Relaxed point defects in HoWO4Br (P-1)

Each is one defect in a periodic cell, named by the atoms that it adds and removes. Nearby atoms may have rearranged, and its site needn't be the most stable one. Unless it was free, the lattice is the bulk crystal's, which may come from another functional.

O in place of one Br atom (Br7Ho8O33W8, charge -1), loosely relaxed in r2SCAN:
56
Lattice="-6.347 -7.1408 -0.0525 -7.5229 7.2316 0.0925 3.3944 2.7327 -9.912" pbc="T T T"
Br -1.632 4.588 -9.696
Br -8.502 4.749 -9.688
O -4.344 -2.646 -9.554
O -4.851 4.46 -9.483
W -9.208 1.129 -8.556
W -2.34 1.084 -8.546
O -10.44 2.378 -8.022
O -2.933 -0.468 -7.918
O -0.741 1.368 -7.859
O -3.547 6.743 -7.895
O -7.632 1.413 -7.841
O -3.485 2.31 -7.833
Ho -3.108 -2.658 -7.644
Ho -3.651 4.542 -7.578
Ho 1.382 1.259 -7.281
O -5.173 -3.65 -7.007
O -5.728 3.607 -6.919
O -6.521 6.311 -6.876
O -5.973 -0.895 -6.84
Ho -5.428 1.32 -6.841
O -8.609 4.415 -6.559
O -1.66 4.292 -6.5
W -6.329 -2.486 -6.169
W -6.921 4.748 -6.14
O -3.636 -2.05 -5.522
O -4.156 5.208 -5.451
O -4.296 1.225 -5.128
Br -10.572 1.349 -5.144
Br -0.152 1.414 -4.756
Br -7.297 1.874 -4.738
O -6.215 -2.367 -4.388
O -6.788 4.979 -4.372
W -3.518 -1.984 -3.743
W -4.099 5.294 -3.676
O -1.845 -1.589 -3.351
O -8.772 -1.502 -3.287
Ho -4.825 1.466 -3.195
O -3.906 -3.566 -3.042
O -4.488 3.694 -3.04
O -4.642 -0.798 -2.947
O -5.253 6.454 -2.829
Ho -11.848 1.518 -2.591
Ho -6.761 -1.713 -2.271
Ho -7.345 5.471 -2.244
O -2.787 1.406 -2.146
O -6.89 -3.928 -1.986
O -6.894 0.507 -2.004
O -9.697 1.412 -2.011
O -7.546 3.319 -1.867
O 0.003 0.439 -1.847
W -1.235 1.687 -1.351
W -8.087 1.715 -1.333
O -5.554 -1.708 -0.396
O -6.121 5.464 -0.356
Br -1.973 -1.854 -0.205
Br -8.737 -1.854 -0.081

O in place of one Ho atom (Br8Ho7O33W8, charge +1), loosely relaxed in r2SCAN:
56
Lattice="-6.347 -7.1408 -0.0525 -7.5229 7.2316 0.0925 3.3944 2.7327 -9.912" pbc="T T T"
Br -1.53 4.762 -9.574
O -4.205 -2.518 -9.418
O -4.781 4.743 -9.312
W -2.344 1.103 -8.606
W -9.261 1.115 -8.497
O -2.779 -0.506 -8.003
O -3.578 2.315 -8.005
O -10.477 2.388 -7.986
O -0.764 1.528 -7.936
O -7.671 1.49 -7.817
O -3.557 6.782 -7.69
Ho -3.171 -2.622 -7.464
Ho 1.323 1.263 -7.503
Ho -3.614 4.538 -7.432
Ho -5.572 1.321 -7.234
O -5.211 -3.716 -6.918
O -5.789 -0.886 -6.879
O -5.757 3.566 -6.916
O -8.557 4.378 -6.893
O -6.53 6.398 -6.821
O -1.617 4.391 -6.48
W -6.955 4.769 -6.233
W -6.274 -2.436 -6.144
O -3.628 -2.053 -5.44
O -4.226 5.112 -5.4
Br -3.262 1.232 -5.115
Br -11.103 1.481 -4.894
Br -0.538 1.429 -4.757
Br -6.817 1.371 -4.655
O -7.08 4.783 -4.477
O -6.207 -2.376 -4.378
O -5.114 -5.519 -4.002
W -3.445 -1.755 -3.658
W -4.014 5.112 -3.623
O -8.751 -1.389 -3.266
O -1.773 -1.259 -3.296
O -4.245 3.467 -2.994
O -3.657 -3.27 -2.892
O -4.737 -0.667 -2.884
O -5.307 6.083 -2.917
Ho -4.881 1.474 -2.426
Ho -6.775 -1.692 -2.325
Ho -7.343 5.508 -2.277
O -7.022 -3.867 -1.96
O -7.4 3.295 -1.907
O -2.754 1.244 -1.843
O -7.002 0.534 -1.66
O -9.819 1.622 -1.665
O 0.095 0.451 -1.53
Br -11.649 1.267 -1.284
W -1.174 1.727 -1.213
W -8.119 1.858 -1.144
O -5.56 -1.696 -0.44
O -6.213 5.353 -0.276
Br -1.99 -2.087 -0.242
Br -8.877 -1.919 -0.095

O in place of one Ho atom (Br8Ho7O33W8, charge -1), loosely relaxed in r2SCAN:
56
Lattice="-6.347 -7.1408 -0.0525 -7.5229 7.2316 0.0925 3.3944 2.7327 -9.912" pbc="T T T"
Br -8.529 4.471 -9.657
O -4.231 -2.634 -9.451
Br -1.488 4.562 -9.496
O -4.842 4.589 -9.423
W -2.385 1.088 -8.662
W -9.273 1.149 -8.508
O -2.9 -0.487 -8.043
O -0.802 1.469 -7.981
O -3.623 2.286 -8.027
O -7.7 1.642 -7.858
O -10.559 2.291 -7.875
O -3.352 6.715 -7.771
Ho -3.124 -2.673 -7.591
Ho -3.71 4.532 -7.543
Ho -5.617 1.325 -7.421
Ho 1.267 1.265 -7.447
O -5.985 -0.835 -7.075
O -5.273 -3.661 -7.045
O -5.765 3.54 -6.955
O -6.576 6.346 -6.883
O -8.56 4.313 -6.612
O -1.726 4.319 -6.498
W -6.373 -2.401 -6.317
W -6.904 4.746 -6.171
O -3.649 -1.99 -5.585
O -4.316 5.215 -5.478
Br -2.833 1.251 -5.07
Br -0.274 1.315 -4.843
Br -11.595 1.449 -4.758
Br -6.546 1.379 -4.766
O -6.203 -2.259 -4.571
O -6.892 4.803 -4.41
W -3.497 -1.815 -3.778
W -3.996 5.168 -3.696
O -1.779 -1.624 -3.352
O -8.695 -1.394 -3.418
O -4.196 3.492 -3.147
O -4.033 -3.268 -3.041
O -4.642 -0.591 -3.009
O -5.186 6.11 -2.792
Ho -6.699 -1.772 -2.453
Ho -4.789 1.531 -2.373
O -7.28 -3.842 -2.298
Ho -7.295 5.457 -2.269
O -9.453 1.682 -2.124
O -6.996 3.217 -1.906
O -0.222 0.267 -1.814
O -6.864 0.432 -1.77
O -2.749 1.348 -1.78
W -7.958 1.808 -1.29
W -1.05 1.761 -1.276
O -5.487 -4.586 -0.977
O -5.599 -1.704 -0.491
O -6.191 5.439 -0.28
Br -8.928 -1.939 -0.22
Br -9.411 4.955 -0.085

O in place of one Ho atom (Br8Ho7O33W8, charge -3), loosely relaxed in r2SCAN:
56
Lattice="-6.347 -7.1408 -0.0525 -7.5229 7.2316 0.0925 3.3944 2.7327 -9.912" pbc="T T T"
Br -1.574 4.794 -9.729
O -4.498 -2.724 -9.452
Br -0.801 -1.597 -9.482
O -4.878 4.638 -9.379
W -2.385 1.05 -8.578
W -9.195 1.124 -8.512
O -3.491 -0.19 -8.008
O -10.477 2.223 -7.971
O -3.4 2.459 -8.049
O -7.588 1.552 -7.875
O -0.777 1.093 -7.795
O -3.352 6.693 -7.796
Ho -3.634 4.565 -7.486
Ho -5.418 1.236 -7.29
Ho 1.405 1.31 -7.226
O -5.653 3.481 -6.951
O -5.438 -3.77 -6.893
O -6.032 -0.825 -6.914
O -6.311 6.287 -6.855
O -1.653 4.387 -6.502
O -8.327 4.371 -6.407
W -6.309 -2.406 -6.145
W -6.689 4.723 -6.063
O -3.971 -2.037 -5.429
O -4.269 5.058 -5.409
Br -3.47 1.363 -5.114
Br -10.428 1.207 -5.04
Br -0.015 1.207 -4.711
Br -6.861 1.478 -4.704
O -6.372 -2.337 -4.341
O -6.599 4.855 -4.234
W -3.659 -2.025 -3.711
W -4.273 5.216 -3.614
O -1.924 -1.744 -3.436
O -8.945 -1.521 -3.294
O -4.084 -3.612 -3.016
O -4.725 -0.778 -2.87
O -4.529 3.626 -2.876
O -5.32 6.404 -2.689
Ho -4.835 1.426 -2.579
Ho -11.977 1.453 -2.564
Ho -6.891 -1.704 -2.295
Ho -7.469 5.454 -2.234
O -2.764 1.374 -1.958
O -0.152 0.329 -1.909
O -7.716 3.266 -1.897
O -7.07 -3.802 -1.802
O -6.968 0.545 -1.82
O -9.867 1.39 -1.809
W -8.23 1.718 -1.22
W -1.185 1.695 -1.168
O -5.21 -5.498 -0.573
O -5.669 -1.61 -0.442
O -6.251 5.416 -0.323
Br -2.014 -1.84 -0.184
Br -9.023 -1.495 -0.244

O in place of one Ho atom (Br8Ho7O33W8, charge -5), loosely relaxed in r2SCAN:
56
Lattice="-6.347 -7.1408 -0.0525 -7.5229 7.2316 0.0925 3.3944 2.7327 -9.912" pbc="T T T"
O -4.18 -2.44 -9.614
Br -1.532 4.836 -9.61
Br -8.356 3.887 -9.401
O -4.778 4.573 -9.383
W -9.213 1.203 -8.563
W -2.295 1.151 -8.55
O -2.772 -0.479 -8.014
O -10.551 2.332 -8.004
O -0.69 1.471 -7.918
O -3.509 2.363 -7.881
O -3.551 6.809 -7.893
Ho -3.115 -2.681 -7.767
O -7.62 1.268 -7.778
Ho -3.653 4.61 -7.52
O -5.18 -3.615 -7.254
Ho 1.44 1.279 -7.211
Ho -5.54 1.301 -7.123
O -5.855 -0.9 -6.903
O -5.821 3.53 -6.932
O -6.608 6.325 -6.83
O -1.594 4.428 -6.581
O -8.667 4.387 -6.403
W -6.232 -2.501 -6.205
W -6.962 4.728 -6.131
O -3.776 -2.155 -5.642
O -4.246 5.064 -5.444
Br -10.499 1.203 -5.161
Br -3.469 1.12 -5.125
Br -0.078 1.898 -4.958
Br -6.92 1.459 -4.685
O -6.242 -2.257 -4.441
O -6.822 4.834 -4.374
W -3.441 -1.957 -3.848
O -1.743 -1.495 -3.554
W -4.092 5.142 -3.627
O -8.82 -1.431 -3.266
O -3.624 -3.505 -3.147
O -4.444 3.509 -3
O -4.609 -0.893 -2.92
O -5.256 6.188 -2.795
O -8.095 -3.821 -2.57
Ho -4.653 1.319 -2.468
Ho -6.77 -2.117 -2.273
Ho -7.362 5.61 -2.264
O -0.137 0.48 -2.016
O -9.491 1.317 -1.927
O -7.471 3.345 -1.936
O -6.758 0.478 -1.775
O -2.735 1.133 -1.769
W -7.377 -5.17 -1.514
O -5.952 -3.949 -1.463
W -7.972 1.752 -1.266
O -5.552 -1.492 -0.374
O -6.162 5.343 -0.333
Br -1.975 -2.062 -0.177
Br -8.777 -1.869 0.002

O in place of one Ho atom (Br8Ho7O33W8, charge -2, atomic moments summing to 0.8 μB), loosely relaxed in r2SCAN:
56
Lattice="-6.347 -7.1408 -0.0525 -7.5229 7.2316 0.0925 3.3944 2.7327 -9.912" pbc="T T T"
Br -8.551 4.513 -9.719
Br -1.516 4.649 -9.574
O -4.307 -2.576 -9.461
O -4.821 4.604 -9.368
W -9.227 1.125 -8.552
W -2.327 1.082 -8.642
O -2.847 -0.493 -8.009
O -0.736 1.45 -7.971
O -10.51 2.322 -8.041
O -3.547 2.303 -8.043
O -7.647 1.565 -7.881
O -3.403 6.726 -7.786
Ho -3.125 -2.682 -7.625
Ho -3.666 4.523 -7.512
Ho 1.356 1.232 -7.383
Ho -5.54 1.301 -7.236
O -5.211 -3.686 -7.044
O -5.952 -0.871 -6.995
O -5.738 3.507 -6.92
O -6.521 6.288 -6.919
O -8.555 4.303 -6.668
O -1.654 4.291 -6.522
W -6.311 -2.452 -6.263
W -6.905 4.716 -6.186
O -3.673 -2.009 -5.605
O -4.282 5.174 -5.451
Br -3.42 1.336 -5.15
Br -10.878 1.449 -5.019
Br 0.055 1.272 -4.807
Br -6.963 1.377 -4.752
O -6.202 -2.33 -4.505
O -6.927 4.812 -4.427
W -3.522 -1.833 -3.795
W -4.04 5.23 -3.66
O -1.818 -1.53 -3.388
O -8.736 -1.362 -3.34
O -3.927 -3.334 -3.08
O -4.708 -0.66 -2.993
O -4.299 3.593 -3.027
O -5.258 6.225 -2.852
Ho -4.84 1.516 -2.506
Ho -6.739 -1.757 -2.399
O -7.356 -3.821 -2.286
Ho -7.331 5.499 -2.288
O -9.503 1.619 -1.989
O -7.116 3.256 -1.927
O -2.809 1.344 -1.841
O -0.28 0.265 -1.739
O -6.87 0.453 -1.749
W -1.129 1.772 -1.281
W -7.975 1.818 -1.24
O -5.559 -4.553 -1.021
O -5.561 -1.712 -0.477
O -6.134 5.385 -0.325
Br -8.853 -1.929 -0.106
Br -9.423 4.951 -0.09

O in place of one Ho atom (Br8Ho7O33W8, charge -4, atomic moments summing to 0.8 μB), loosely relaxed in r2SCAN:
56
Lattice="-6.347 -7.1408 -0.0525 -7.5229 7.2316 0.0925 3.3944 2.7327 -9.912" pbc="T T T"
O -4.18 -2.508 -9.592
Br -1.555 4.797 -9.645
Br -8.373 3.988 -9.409
O -4.804 4.569 -9.356
W -2.28 1.125 -8.567
W -9.208 1.194 -8.568
O -2.773 -0.497 -8.016
O -10.548 2.325 -8.039
O -0.68 1.457 -7.93
O -3.502 2.341 -7.927
O -3.517 6.79 -7.9
O -7.611 1.312 -7.792
Ho -3.073 -2.701 -7.702
Ho -3.635 4.591 -7.509
O -5.147 -3.628 -7.212
Ho -5.528 1.286 -7.153
Ho 1.45 1.256 -7.201
O -5.857 -0.91 -6.909
O -5.787 3.512 -6.898
O -6.592 6.301 -6.821
O -1.575 4.388 -6.587
O -8.658 4.345 -6.386
W -6.221 -2.508 -6.203
W -6.953 4.704 -6.129
O -3.747 -2.122 -5.613
O -4.199 5.107 -5.437
Br -10.448 1.254 -5.174
Br -3.473 1.173 -5.126
Br -0.05 1.812 -4.94
Br -6.915 1.412 -4.679
O -6.22 -2.26 -4.438
O -6.804 4.794 -4.37
W -3.462 -1.902 -3.819
W -4.068 5.203 -3.63
O -1.757 -1.472 -3.512
O -8.793 -1.38 -3.242
O -3.68 -3.432 -3.094
O -4.363 3.559 -2.998
O -4.649 -0.803 -2.923
O -5.271 6.218 -2.818
O -7.924 -3.845 -2.635
Ho -4.805 1.398 -2.539
Ho -6.764 -1.903 -2.307
Ho -7.348 5.532 -2.265
O -0.188 0.407 -1.902
O -9.534 1.346 -1.896
O -7.428 3.298 -1.94
O -6.813 0.454 -1.76
O -2.816 1.23 -1.82
O -6.139 -3.914 -1.594
W -1.137 1.838 -1.415
W -8.01 1.745 -1.233
O -5.524 -1.552 -0.398
O -6.141 5.347 -0.34
Br -1.962 -2.106 -0.187
Br -8.77 -1.939 -0.03

O in place of one W atom (Br8Ho8O33W7, charge +2), loosely relaxed in r2SCAN:
56
Lattice="-6.347 -7.1408 -0.0525 -7.5229 7.2316 0.0925 3.3944 2.7327 -9.912" pbc="T T T"
Br -8.562 4.825 -9.622
Br -1.67 4.986 -9.623
O -4.438 -2.643 -9.533
O -4.911 4.472 -9.319
O -2.225 0.664 -8.991
O -2.973 -0.417 -8.936
O 0.557 1.093 -8.725
W -9.446 1.161 -8.512
O -10.551 2.502 -7.985
O -7.817 1.297 -7.843
O -3.996 6.909 -7.779
Ho -3.249 -2.518 -7.631
Ho -3.72 4.603 -7.465
O -3.706 2.367 -7.368
Ho -5.677 1.354 -7.344
O -5.53 -0.884 -7.037
O -6.034 3.552 -6.974
O -5.276 -3.683 -6.854
Ho 1.584 1.177 -6.909
O -6.612 6.314 -6.679
O -1.616 4.739 -6.575
O -8.811 4.475 -6.55
W -6.257 -2.304 -6.212
Br -2.531 1.685 -6.121
W -7.111 4.723 -6.121
O -3.64 -1.953 -5.462
O -4.301 5.084 -5.395
Br -10.256 1.408 -4.917
Br -6.515 1.277 -4.696
Br -0.063 1.16 -4.614
O -6.163 -2.25 -4.42
O -6.952 4.679 -4.338
W -3.669 -2.001 -3.679
W -4.159 5.18 -3.626
O -8.821 -1.58 -3.309
O -2.008 -1.654 -3.153
O -4.103 -3.592 -3.038
O -4.537 3.584 -2.958
O -4.716 -0.742 -2.851
O -5.334 6.345 -2.84
Ho -11.847 1.456 -2.502
Ho -4.932 1.479 -2.368
Ho -6.84 -1.728 -2.34
Ho -7.418 5.41 -2.318
O -2.787 1.374 -2.137
O -6.922 -3.919 -1.948
O -0.019 0.403 -1.755
O -9.791 1.24 -1.805
O -7.725 3.251 -1.811
O -6.937 0.478 -1.739
W -1.242 1.681 -1.315
W -8.203 1.667 -1.168
Br -2.566 -1.607 -0.535
O -5.459 -1.605 -0.291
O -6.445 5.429 -0.303
Br -8.839 -1.783 -0.183

O in place of one W atom (Br8Ho8O33W7, charge +4), loosely relaxed in r2SCAN:
56
Lattice="-6.347 -7.1408 -0.0525 -7.5229 7.2316 0.0925 3.3944 2.7327 -9.912" pbc="T T T"
O -4.277 -2.631 -9.61
Br -8.458 4.752 -9.534
O -4.795 4.502 -9.392
Br -1.413 4.673 -9.424
W -9.378 1.179 -8.624
W -2.425 1.151 -8.625
O -10.664 2.369 -8.096
O -2.97 -0.407 -7.984
O -7.832 1.7 -7.957
O -0.885 1.535 -7.85
O -3.663 2.316 -7.935
O -3.549 6.778 -7.888
Ho -3.17 -2.6 -7.662
Ho -5.772 1.436 -7.532
Ho 1.204 1.386 -7.519
Ho -3.645 4.584 -7.456
O -5.224 -3.469 -7.026
O -6.629 6.443 -6.939
O -6.189 -0.598 -6.827
O -5.852 3.596 -6.812
O -8.704 4.474 -6.517
O -1.661 4.359 -6.409
W -6.341 -2.258 -6.17
W -7.015 4.875 -6.19
O -3.983 -1.622 -5.675
O -4.293 5.394 -5.476
Br -3.706 -0.036 -5.084
Br -10.124 1.665 -4.929
Br -7.773 1.381 -4.746
Br 0.857 1.558 -4.734
O -6.219 -2.278 -4.4
O -6.925 5.016 -4.411
O -4.864 0.155 -3.785
W -4.147 5.235 -3.717
O -2.055 -2.08 -3.541
O -3.092 -2.833 -3.335
O -8.816 -1.596 -3.349
O -4.571 3.566 -3.266
O -5.251 6.359 -2.791
Ho -6.826 -1.774 -2.378
Ho -7.401 5.364 -2.275
Ho -11.715 1.321 -2.234
O -2.736 1.464 -2.168
Ho -4.873 1.721 -2.218
O -10.504 3.577 -2.243
O -6.722 -3.972 -2.035
O 0.007 0.374 -1.916
O -9.593 1.175 -1.895
O -7.332 3.157 -1.881
O -6.762 0.441 -1.756
W -1.151 1.685 -1.39
W -8.024 1.639 -1.224
O -5.613 -1.656 -0.467
Br -2.137 -1.739 -0.462
O -6.259 5.432 -0.409
Br -8.94 -1.985 -0.276

O in place of one W atom (Br8Ho8O33W7, charge -2, atomic moments summing to 1.7 μB), loosely relaxed in r2SCAN:
56
Lattice="-6.347 -7.1408 -0.0525 -7.5229 7.2316 0.0925 3.3944 2.7327 -9.912" pbc="T T T"
Br -8.501 4.6 -9.672
Br -1.552 4.586 -9.714
O -4.261 -2.59 -9.606
O -4.909 4.634 -9.327
W -9.22 1.116 -8.605
W -2.365 1.02 -8.538
O -10.499 2.304 -8.088
O -3.579 2.315 -8.104
O -0.773 1.356 -7.852
O -7.671 1.584 -7.907
O -3.375 6.695 -7.887
O -2.966 -0.509 -7.844
Ho -3.117 -2.711 -7.709
Ho -3.571 4.498 -7.47
O -5.277 -3.677 -7.278
Ho 1.349 1.292 -7.294
Ho -5.578 1.359 -7.218
O -6.108 -0.738 -6.868
O -5.757 3.606 -6.919
O -6.566 6.333 -6.885
O -1.537 4.235 -6.683
O -8.632 4.404 -6.537
W -6.249 -2.377 -6.196
W -6.944 4.767 -6.155
O -4.249 -2.513 -5.849
O -4.133 5.25 -5.431
Br -10.479 1.489 -5.154
Br -3.57 1.485 -5.206
Br -0.027 1.477 -4.78
Br -7.044 1.674 -4.716
O -6.516 -2.288 -4.459
O -6.811 4.982 -4.392
W -4.122 5.43 -3.637
O -3.172 -2.303 -3.475
O -1.827 -2.264 -3.391
O -8.827 -1.366 -3.182
O -4.571 3.882 -2.941
O -5.322 6.617 -2.87
O -3.735 -3.362 -2.832
O -4.986 -0.485 -2.812
Ho -4.979 1.494 -2.646
Ho -11.878 1.714 -2.647
Ho -6.584 -1.644 -2.357
Ho -7.345 5.409 -2.265
O -6.543 -3.998 -2.061
O -2.753 1.676 -2.128
O -0.122 0.358 -1.901
O -9.787 1.567 -1.936
O -7.363 3.248 -1.855
O -7.157 0.454 -1.658
W -1.154 1.762 -1.402
W -8.196 1.811 -1.184
O -6.116 5.428 -0.4
O -5.535 -1.897 -0.35
Br -1.941 -2.038 -0.202
Br -8.829 -2.126 -0.064

O in place of one W atom (Br8Ho8O33W7, charge -4), loosely relaxed in r2SCAN:
56
Lattice="-6.347 -7.1408 -0.0525 -7.5229 7.2316 0.0925 3.3944 2.7327 -9.912" pbc="T T T"
Br -6.011 7.703 -9.834
Br -8.508 4.402 -9.66
Br -1.516 4.438 -9.7
O -4.275 -2.681 -9.548
O -4.839 4.573 -9.322
W -9.261 1.094 -8.604
W -2.208 1.105 -8.625
O -3.565 2.208 -8.138
O -2.509 -0.516 -7.99
O -7.668 1.538 -7.989
O -10.501 2.315 -8.024
O -0.661 1.592 -7.915
O -3.376 6.648 -7.888
Ho -3.25 -2.587 -7.598
Ho -3.629 4.391 -7.396
Ho 1.377 1.347 -7.2
Ho -5.662 0.861 -7.092
O -5.143 -3.645 -6.953
O -4.783 -1.191 -6.856
O -5.801 3.619 -6.886
O -6.605 6.334 -6.863
O -1.561 4.018 -6.717
O -7.125 -0.635 -6.542
O -8.712 4.428 -6.472
W -6.38 -2.282 -6.309
W -6.992 4.764 -6.138
O -4.062 5.303 -5.381
Br -3.62 1.769 -5.231
Br -10.484 1.558 -5.111
Br -0.043 1.206 -4.695
Br -7.072 1.82 -4.683
O -6.308 -2.496 -4.57
O -6.776 5.012 -4.38
O -3.003 -2.838 -3.774
W -3.984 5.479 -3.591
O -8.633 -1.432 -3.208
O -1.868 -2.317 -3.103
O -4.969 -0.261 -3.046
O -4.482 3.94 -2.893
O -4.097 -3.215 -2.824
O -5.126 6.689 -2.839
Ho -5.002 1.696 -2.636
Ho -11.874 1.858 -2.591
Ho -6.256 -1.697 -2.509
Ho -7.494 5.303 -2.297
O -2.749 1.743 -2.1
O -6.417 -4.122 -2.023
O -9.722 1.757 -1.939
O -0.276 0.236 -1.815
O -7.088 3.103 -1.844
O -7.231 0.304 -1.617
W -1.157 1.722 -1.349
W -8.116 1.766 -1.177
O -5.403 -1.771 -0.455
O -6.198 5.393 -0.404
Br -8.781 -2.363 -0.016

O in place of one W atom (Br8Ho8O33W7, charge -6), loosely relaxed in r2SCAN:
56
Lattice="-6.347 -7.1408 -0.0525 -7.5229 7.2316 0.0925 3.3944 2.7327 -9.912" pbc="T T T"
Br -1.377 4.951 -9.722
O -4.119 -2.779 -9.623
Br -8.293 4.489 -9.461
O -4.636 4.715 -9.473
O -3.817 0.088 -9.346
W -9.137 1.149 -8.476
O -0.824 1.771 -8.353
O -3.369 -0.58 -8.103
O -10.344 2.413 -7.987
Ho -5.03 0.926 -7.764
O -7.496 1.354 -7.848
O -3.418 6.772 -7.787
Ho -3.112 -2.643 -7.595
Ho 0.884 1.522 -7.613
Ho -3.586 4.441 -7.473
O -3.828 2.478 -7.393
O -5.177 -3.448 -7.097
O -5.952 4.098 -7.055
O -5.955 -0.846 -6.627
O -6.847 6.697 -6.622
O -1.577 4.429 -6.359
O -8.735 4.565 -6.31
W -7.034 5.041 -6.048
W -6.247 -2.439 -5.949
O -3.817 -2.192 -5.408
O -4.16 5.224 -5.421
Br -3.346 0.712 -4.958
Br -10.497 1.4 -5.009
Br -0.047 1.949 -4.798
Br -6.613 1.703 -4.718
O -6.642 5.015 -4.272
O -6.264 -2.211 -4.147
W -3.447 -1.845 -3.668
W -4.109 5.277 -3.643
O -1.71 -1.561 -3.419
O -8.777 -1.488 -3.326
O -3.634 -3.452 -2.986
O -4.418 3.634 -3.027
O -5.173 6.482 -2.736
O -4.586 -0.91 -2.562
Ho -4.735 1.372 -2.55
Ho -11.865 1.698 -2.476
Ho -7.274 5.557 -2.186
Ho -6.899 -2.072 -1.98
O 0.063 0.499 -2.017
O -2.634 1.017 -2.004
O -9.619 1.682 -1.979
O -5.94 -4.125 -1.885
O -7.269 3.24 -1.95
O -8.334 -3.648 -1.787
O -6.756 0.442 -1.801
W -1.162 1.892 -1.404
W -7.98 1.737 -1.305
Br -9.176 -0.856 -0.408
O -6.117 5.437 -0.291
Br -9.347 5.079 -0.221

O in place of one W atom (Br8Ho8O33W7, charge +1, atomic moments summing to 0.9 μB), loosely relaxed in r2SCAN:
56
Lattice="-6.347 -7.1408 -0.0525 -7.5229 7.2316 0.0925 3.3944 2.7327 -9.912" pbc="T T T"
Br -1.152 -2.299 -9.778
Br -1.64 4.936 -9.612
O -4.495 -2.739 -9.53
O -4.893 4.595 -9.346
O -2.419 0.571 -8.8
O 0.901 1.095 -8.818
W -9.347 1.192 -8.507
O -3.578 -0.192 -8.376
O -7.699 1.255 -7.881
O -10.406 2.549 -7.932
Ho -3.264 -2.425 -7.669
O -3.901 6.954 -7.738
Ho -5.458 1.228 -7.511
Ho -3.765 4.642 -7.451
O -3.669 2.461 -7.156
O -5.66 -0.963 -7.065
Ho 1.683 1.163 -6.95
O -6.04 3.513 -7.037
O -5.293 -3.735 -6.829
O -6.498 6.274 -6.732
O -8.79 4.566 -6.607
O -1.673 4.673 -6.541
W -6.308 -2.377 -6.197
W -7.077 4.708 -6.168
Br -2.402 1.744 -6.025
O -3.692 -1.925 -5.481
O -4.346 5.078 -5.378
Br -10.178 1.38 -4.889
Br -6.348 1.262 -4.785
Br 0.016 1.05 -4.64
O -6.177 -2.263 -4.401
O -6.963 4.677 -4.37
W -3.723 -2.027 -3.697
W -4.137 5.176 -3.623
O -8.784 -1.564 -3.399
O -2.039 -1.737 -3.212
O -4.169 -3.629 -3.09
O -4.469 3.576 -2.943
O -4.731 -0.784 -2.802
O -5.313 6.334 -2.823
Ho -11.838 1.446 -2.492
Ho -4.935 1.47 -2.392
Ho -6.879 -1.732 -2.298
Ho -7.43 5.418 -2.329
O -2.798 1.275 -2.136
O -7.088 -3.899 -1.921
O -9.767 1.449 -1.855
O -7.549 3.231 -1.855
O -0.012 0.416 -1.787
O -6.915 0.483 -1.768
W -1.272 1.641 -1.307
W -8.159 1.705 -1.187
Br -2.43 -1.736 -0.644
Br -9.089 -1.356 -0.381
O -6.435 5.457 -0.304
O -5.772 -1.874 -0.166

O in place of one W atom (Br8Ho8O33W7, charge -3, atomic moments summing to 0.9 μB), loosely relaxed in r2SCAN:
56
Lattice="-6.347 -7.1408 -0.0525 -7.5229 7.2316 0.0925 3.3944 2.7327 -9.912" pbc="T T T"
Br -8.533 4.406 -9.66
Br -1.561 4.465 -9.742
O -4.285 -2.703 -9.554
O -4.87 4.597 -9.312
W -2.189 1.097 -8.651
W -9.225 1.091 -8.554
O -3.544 2.191 -8.122
O -2.463 -0.517 -7.994
O -0.627 1.607 -7.989
O -10.473 2.294 -7.955
O -7.638 1.541 -7.94
O -3.326 6.635 -7.872
Ho -3.238 -2.585 -7.613
Ho -3.599 4.374 -7.427
Ho 1.38 1.353 -7.203
Ho -5.643 0.874 -7.063
O -5.087 -3.652 -6.874
O -5.798 3.604 -6.901
O -6.59 6.326 -6.887
O -4.769 -1.202 -6.843
O -1.511 4.032 -6.727
O -7.089 -0.625 -6.467
O -8.701 4.432 -6.455
W -6.347 -2.273 -6.248
W -6.973 4.76 -6.147
O -4.101 5.232 -5.416
Br -3.578 1.681 -5.204
Br -10.449 1.328 -5.043
Br -0.056 1.253 -4.723
Br -7.065 1.854 -4.656
O -6.305 -2.487 -4.498
O -6.756 5.027 -4.383
O -2.858 -2.873 -3.827
W -4.102 5.491 -3.64
O -1.942 -2.102 -3.227
O -8.776 -1.388 -3.218
O -3.855 -3.305 -2.973
O -5.036 -0.364 -2.976
O -4.563 3.96 -2.912
O -5.302 6.633 -2.777
Ho -4.977 1.611 -2.677
Ho -11.937 1.726 -2.59
Ho -6.509 -1.645 -2.448
Ho -7.263 5.374 -2.243
O -2.74 1.756 -2.113
O -6.409 -4.091 -2.023
O -0.244 0.281 -1.856
O -9.799 1.756 -1.915
O -7.223 3.194 -1.845
O -7.296 0.371 -1.649
W -1.154 1.75 -1.352
W -8.186 1.821 -1.169
O -5.443 -1.791 -0.49
O -6.121 5.407 -0.358
Br -8.762 -2.371 -0.033
Br -9.343 5.044 -0.01
